Relaxed structures: amorphous Si63Mg37 oxynitride with 10% N

A learned potential made each cell by melting and quenching, and set its density. DFT then relaxed only the atoms.

A cell of the glass (Mg11N4O43Si19), relaxed in r2SCAN:
77
Lattice="9.9797 0 0 0 9.9797 0 0 0 9.9797" pbc="T T T"
O 7.231 2.596 0.145
O 8.578 0.236 0.225
N 9.892 2.669 0.19
O 3.104 2.065 0.376
O 5.38 0.312 0.479
O 2.055 7.066 0.453
O 1.895 9.651 0.746
O 6.934 7.557 0.797
Mg 3.891 3.878 0.962
Mg 7.056 9.459 1.123
O 6.839 4.932 1.404
Si 2.502 1.03 1.463
Si 1.687 8.23 1.503
Si 0.172 2.76 1.891
Si 5.158 1 1.971
O 5.235 2.615 1.966
Si 6.992 6.418 1.964
O 0.125 8.104 1.954
Mg 7.086 3.124 2.111
O 3.707 5.335 2.174
O 1.281 1.652 2.348
O 3.672 0.594 2.493
O 0.769 4.163 2.492
O 6.428 0.335 2.787
O 8.83 2.425 2.769
O 2.562 8.18 2.839
O 8.364 6.443 2.85
O 5.836 6.757 3.06
Si 4.576 5.787 3.405
Si 9.556 7.389 3.353
Si 1.082 4.712 3.991
N 0.908 6.415 3.985
Si 2.323 7.392 4.241
O 5.079 4.495 4.286
O 9.048 8.553 4.376
O 3.728 6.652 4.546
Mg 9.574 1.901 4.621
O 2.457 4.146 4.619
Mg 6.984 9.668 4.559
O 9.908 3.976 4.994
Si 3.95 3.809 5.236
O 4.179 2.22 5.272
O 7.99 1.081 5.525
O 2.099 8.328 5.508
O 5.26 9.652 5.514
O 1.018 1.089 5.697
Mg 0.335 9.16 5.815
Si 4.714 1.024 6.288
O 7.783 3.499 6.413
Si 9.129 4.375 6.393
O 8.951 5.991 6.429
Mg 3.901 8.432 6.45
O 4.069 4.497 6.697
Si 7.442 1.905 6.841
Si 1.777 0.868 7.154
N 3.427 0.421 7.263
N 5.881 1.648 7.364
O 4.962 6.999 7.592
O 9.972 4.098 7.739
O 0.835 9.621 7.718
Si 4.149 5.601 7.876
Si 8.697 6.572 7.938
O 8.562 1.63 8.028
O 2.621 6.234 7.983
O 8.135 8.09 7.977
O 1.678 2.248 8.052
O 7.56 5.698 8.633
O 0.13 6.737 8.792
Mg 6.421 7.351 8.848
Si 0.845 3.32 8.893
Mg 4.483 1.212 8.954
Mg 9.552 9.059 8.983
O 4.693 4.823 9.21
Si 1.598 6.136 9.212
Mg 6.599 4.324 9.516
Si 8.498 1.758 9.646
O 1.66 4.553 9.629

A cell of the glass (Mg12N6O43Si20), relaxed in r2SCAN:
81
Lattice="10.1418 0 0 0 10.1418 0 0 0 10.1418" pbc="T T T"
N 4.238 1.408 0.029
Si 0.681 5.486 0.072
O 1.562 6.845 0.073
Si 2.996 7.637 0.173
O 7.072 8.743 0.544
N 0.444 9.882 0.676
Mg 8.596 0.018 0.978
O 8.136 1.967 1.099
Mg 5.114 5.463 1.082
N 5.754 3.394 1.284
N 0.081 4.94 1.536
O 3.189 7.679 1.829
Mg 4.069 1.806 2.046
Si 1.198 0.064 2.135
Si 7.137 2.814 2.068
Mg 1.202 3.319 2.067
O 6.305 6.737 2.148
Si 6.603 8.309 2.068
O 2.905 0.069 2.382
O 3.054 3.56 2.485
O 5.267 9.186 2.458
O 0.831 1.543 2.739
O 7.892 4.089 2.829
Si 3.718 8.822 2.844
Si 9.332 4.904 2.944
O 7.813 8.873 3.013
O 6.706 1.789 3.301
O 0.679 9.262 3.336
O 8.847 6.211 3.732
Si 3.784 3.95 3.886
O 4.895 5.078 3.858
Mg 6.74 5.86 3.885
O 0.187 3.971 3.981
Mg 9.711 7.903 4.09
O 4.356 2.399 4.252
O 3.57 8.445 4.398
Mg 0.52 0.717 4.586
Si 5.899 1.922 4.741
O 2.572 4.49 4.946
Mg 7.326 9.278 4.936
O 5.823 0.379 5.31
Si 1.094 3.857 5.347
O 6.785 7.395 5.482
Mg 2.773 6.927 5.569
O 9.268 9.398 5.621
O 1.198 2.257 5.749
O 6.517 3.04 5.659
O 0.915 7.568 5.73
Mg 4.283 9.436 6.075
O 1.553 10.125 6.193
Si 0.453 8.901 6.521
O 0.473 4.714 6.56
O 8.176 5.679 6.889
Si 7.009 6.82 6.969
O 4.007 7.678 6.954
Si 2.024 1.412 7.164
Mg 6.775 3.85 7.318
O 3.543 0.63 7.467
O 5.779 5.847 7.535
O 2.622 2.92 7.575
Si 9.396 4.853 7.635
O 3.105 5.459 7.671
O 8.72 3.446 7.95
Si 4.311 6.535 8.069
O 7.325 7.96 8.067
O 0.362 8.793 8.139
O 1.147 1.064 8.512
Si 2.858 4.122 8.589
O 5.424 9.571 8.679
O 6.321 2.684 8.781
O 9.775 5.677 8.965
Si 4.004 0.181 9.06
O 8.035 0.192 9.083
Si 6.939 9.179 9.081
Mg 8.128 2.111 9.215
Si 1.127 9.732 9.294
O 4.225 4.032 9.45
N 2.776 9.176 9.525
O 1.659 4.245 9.685
N 4.341 6.809 9.727
Si 5.195 2.774 9.924

A cell of the glass (Mg11N4O43Si19), relaxed in r2SCAN:
77
Lattice="9.9797 0 0 0 9.9797 0 0 0 9.9797" pbc="T T T"
O 4.595 7.472 0.01
O 0.919 3.05 0.078
O 6.919 5.798 0.052
Mg 7.817 1.452 0.324
O 2.062 8.255 0.259
O 7.797 3.414 0.437
Mg 0.486 9.195 0.935
O 4.981 4.339 1.031
Si 3.497 8.113 1.007
O 9.183 7.688 1.098
Si 4.444 1.118 1.268
O 0.181 5.286 1.289
Si 0.917 3.835 1.432
O 6.12 1.004 1.513
O 3.904 9.619 1.568
Mg 6.892 4.647 1.828
O 2.399 4.264 1.93
Si 9.652 6.562 2.131
Si 3.938 3.924 2.176
O 4.044 2.283 2.339
O 3.346 7.171 2.347
O 0.943 0.377 2.417
O 8.436 1.01 2.415
O 0.192 2.999 2.665
Si 6.896 1.101 2.955
Si 9.952 1.436 3.029
O 8.345 5.914 2.954
O 0.702 7.183 3.223
O 6.797 2.693 3.393
O 4.433 4.958 3.377
Si 3.904 6.489 3.707
O 6.512 9.86 3.939
O 5.198 7.413 4.103
Si 8.277 6.067 4.634
O 9.843 1.341 4.719
Si 1.167 7.137 4.815
O 7.683 7.583 4.831
Si 6.277 8.405 4.781
Si 6.74 3.37 4.938
N 2.744 6.362 4.992
O 2.906 1.786 5.08
N 7.545 4.739 5.213
O 5.191 3.286 5.255
O 9.832 6.139 5.319
Mg 1.722 0.412 5.602
O 1.228 8.545 5.551
O 7.441 2.07 5.771
Si 3.848 2.708 5.939
Si 9.016 1.737 6.088
O 5.848 8.881 6.244
O 3.106 4.043 6.541
Si 3.061 5.683 6.626
O 8.769 0.319 6.906
Mg 6.483 0.605 6.862
O 9.772 2.824 6.974
Mg 0.008 4.914 7.003
N 4.563 1.743 7.207
O 1.679 6.04 7.425
O 4.315 6.251 7.513
O 1.912 0.993 7.719
Mg 5.218 8.04 8.016
O 3.619 9.165 8.037
Si 3.449 0.772 8.187
Mg 1.863 7.926 8.239
O 8.578 5.113 8.315
O 9.881 8.157 8.327
Si 8.823 9.358 8.292
O 5.965 3.893 8.543
O 7.39 8.64 8.548
O 6.768 1.45 8.643
Mg 0.538 1.959 8.634
Si 5.408 2.322 8.607
Si 7.435 4.456 9.229
Mg 8.423 6.998 9.33
O 9.334 0.45 9.473
Mg 4.914 5.607 9.484
N 4.182 1.576 9.623

A cell of the glass (Mg12N6O45Si21), relaxed in r2SCAN:
84
Lattice="10.275 0 0 0 10.275 0 0 0 10.275" pbc="T T T"
O 5.582 10.213 0.031
O 1.314 6.096 0.464
Si 5.632 6.005 0.646
Si 2.845 6.626 0.576
O 7.968 1.059 0.806
Mg 0.78 2.056 0.947
N 6.115 7.659 0.877
Si 2.277 9.688 1.015
O 0.784 10.21 1.139
O 6.829 5.046 1.195
N 4.073 5.653 1.225
O 9.147 6.469 1.307
N 3.345 0.806 1.454
N 2.794 8.122 1.499
Mg 9.218 0.002 1.962
Si 8.067 5.593 2.123
Mg 6.726 1.16 2.296
O 5.256 2.531 2.49
Si 6.479 8.108 2.531
O 9.955 1.808 2.566
O 7.328 9.492 2.595
O 8.828 4.282 2.684
Si 3.884 1.75 2.847
Mg 3.907 4.808 3.148
N 7.356 6.732 3.199
Si 3.376 7.958 3.15
O 4.983 8.264 3.241
Si 9.097 2.846 3.431
O 2.91 2.858 3.566
O 7.652 2.22 3.807
O 3.066 6.535 3.863
O 2.417 9.084 3.912
O 4.487 0.679 3.968
Mg 5.989 2.936 4.537
O 10.093 3.172 4.725
O 5.236 4.754 4.675
Si 7.965 6.808 4.815
O 9.051 8.018 4.858
O 8.889 5.484 5.098
O 0.249 9.998 5.346
Mg 1.849 2.791 5.424
Si 1.809 9.552 5.362
Si 4.256 0.7 5.588
O 2.567 0.743 5.684
Si 9.978 4.494 5.741
Mg 2.442 6.476 5.718
O 1.267 4.942 5.765
N 6.694 6.919 5.906
Si 9.166 9.234 5.932
Si 5.745 5.547 6.017
O 4.971 2.061 6.082
O 7.774 9.942 6.159
O 2.176 8.361 6.411
O 4.634 9.681 6.42
Mg 6.336 8.748 6.77
O 4.297 6.08 6.86
O 6.395 4.394 6.988
O 9.478 3.912 7.135
O 9.639 8.579 7.365
O 1.974 2.811 7.493
Mg 5.705 2.704 7.807
Mg 3.471 8.73 7.893
Mg 7.979 4.447 8.266
O 3.975 4.139 8.519
Si 4.315 5.723 8.473
O 5.263 8.363 8.519
Mg 0.39 3.757 8.695
O 7.361 2.489 8.812
Si 2.913 2.921 8.778
Si 9.183 9.056 8.833
O 9.28 0.387 8.954
O 4.131 1.766 9.044
O 7.621 8.745 9.143
O 9.551 5.473 9.169
O 3.21 6.741 9.163
O 5.726 5.787 9.272
Si 8.48 1.673 9.68
O 2.936 9.792 9.681
O 10.078 8.104 9.821
Si 6.146 8.709 9.808
O 9.689 2.693 9.966
O 1.995 3.103 10.055
Si 4.115 0.597 10.195
Si 10.072 6.513 10.264

A cell of the glass (Mg12N4O44Si19), relaxed in r2SCAN:
79
Lattice="10.0489 0 0 0 10.0489 0 0 0 10.0489" pbc="T T T"
Si 7.669 0.221 0.036
Mg 1.237 7.993 0.083
Si 8.826 4.619 0.154
O 2.09 6.336 0.61
O 3.585 9.892 0.555
O 3.094 4.03 0.68
Si 8.28 7.608 0.713
O 5.481 3.031 0.9
Si 1.672 4.825 0.9
O 9.672 8.276 1.049
Mg 5.319 7.401 1.234
O 1.325 0.842 1.5
Si 4.473 4.145 1.52
O 7.897 0.365 1.607
O 5.338 5.497 1.636
O 8.628 4.506 1.836
Si 2.804 0.246 1.881
O 7.353 7.323 2.038
O 1.1 4.356 2.363
Mg 9.686 0.471 2.52
Mg 7 5.447 2.726
O 3.78 1.162 2.843
O 5.147 8.505 2.819
O 2.551 8.948 2.836
O 4.024 3.811 3.036
Si 9.726 3.883 2.959
Mg 7.086 9.253 3.067
O 9.357 2.362 3.256
O 6.364 0.916 3.802
Si 3.826 8.475 3.754
O 6.527 3.903 3.938
O 8.946 9.524 4.04
Si 4.799 0.947 4.102
Si 4.98 3.691 4.305
O 9.452 4.705 4.337
O 3.547 6.98 4.342
Mg 7.703 2.229 4.492
N 4.223 9.655 4.977
O 4.648 2.288 5.08
O 6.011 6.612 5.123
O 4.366 4.636 5.479
Si 4.401 6.28 5.528
Si 8.751 9.651 5.636
Si 9.089 4.837 5.911
O 7.369 8.744 5.877
O 8.399 1.127 6.027
O 8.503 6.348 6.013
Si 7.158 7.195 6.134
O 7.948 3.794 6.406
O 2.36 8.961 6.559
O 9.85 9.002 6.633
Si 3.74 9.762 6.599
O 0.265 4.695 6.928
Mg 3.889 3.079 7.091
N 4.016 6.62 7.066
O 3.696 1.13 7.386
Si 1.108 8.647 7.545
Mg 8.712 2.114 7.677
O 6.59 6.854 7.655
O 4.897 9.067 7.667
Mg 6.841 4.717 7.805
O 0.593 2.349 8.035
O 2.547 4.204 8.023
Si 5.042 7.456 8.033
Si 0.982 3.892 8.169
O 1.188 7.18 8.199
O 5.459 3.35 8.265
Mg 2.799 6.119 8.609
O 1.309 9.54 8.871
Mg 4.502 0.406 9.088
O 8.845 0.81 9.2
N 7.778 3.615 9.344
O 6.341 1.134 9.512
O 4.612 7.178 9.526
Mg 0.706 1.106 9.588
Si 6.296 2.828 9.57
N 0.441 4.345 9.802
O 8.377 6.182 9.934
O 7.312 8.66 9.857

A cell of the glass (Mg11N4O43Si19), relaxed in r2SCAN:
77
Lattice="9.9797 0 0 0 9.9797 0 0 0 9.9797" pbc="T T T"
O 3.391 3.861 0.081
O 0.356 2.279 0.193
O 3.921 8.769 0.486
Mg 8.505 2.923 0.848
Si 9.924 6.329 1.371
Mg 2.197 8.367 1.363
Si 5.651 1.298 1.46
Si 0.859 1.707 1.601
O 9.224 7.882 1.635
O 6.968 2.182 1.685
Si 3.41 3.507 1.68
N 1.011 0.019 1.809
O 1.428 6.548 1.921
O 5.941 7.402 1.962
Si 4.761 8.539 1.978
O 4.611 2.468 2.099
O 2.074 2.691 2.092
O 8.956 5.268 2.175
N 5.59 9.915 2.406
O 9.466 2.25 2.48
O 3.743 4.855 2.502
Si 9.898 9.054 2.638
Mg 5.456 5.766 2.821
O 3.481 7.995 2.792
O 8.562 9.853 3.184
Mg 6.93 8.59 3.409
Mg 2.753 6.289 3.495
Mg 6.048 2.792 3.707
O 6.915 4.65 3.708
Si 8.389 5.416 3.742
Si 8.887 1.42 3.761
O 0.472 8.291 3.986
N 8.11 6.988 4.299
O 4.863 6.503 4.545
O 0.29 1.309 4.564
O 7.543 1.754 4.55
O 9.542 4.628 4.62
O 4.642 3.711 5.114
Si 9.375 7.735 5.127
O 2.161 5.098 5.245
O 6 8.924 5.25
Mg 6.054 5.089 5.596
Si 5.061 7.678 5.643
O 2.392 0.143 5.66
Si 1.298 1.344 5.823
O 2.22 2.665 5.785
Si 0.563 5.107 5.831
Si 3.227 3.903 5.862
Mg 7.178 0.363 6.069
O 0.212 6.682 6.058
O 8.968 8.996 6.139
O 3.619 7.979 6.321
O 5.813 6.741 6.795
O 7.269 4.347 6.874
Si 2.704 9.164 6.913
N 0.389 1.145 7.199
O 0.299 4.382 7.226
O 6.827 1.654 7.373
O 3.489 4.327 7.416
Si 9.904 9.555 7.525
O 1.317 8.635 7.566
Si 6.963 3.13 7.91
O 3.552 9.938 8.084
Mg 8.689 5.239 8.239
Mg 0.106 2.714 8.325
Si 5.86 6.916 8.421
O 5.711 8.528 8.676
O 5.635 3.567 8.785
Si 4.287 4.421 8.829
O 8.976 9.307 8.766
O 7.311 6.514 8.909
O 8.244 3.376 8.955
O 4.667 6.009 9.064
Si 4.626 9.604 9.226
Mg 8.458 7.823 9.724
O 9.709 6.162 9.785
O 5.237 0.959 9.88
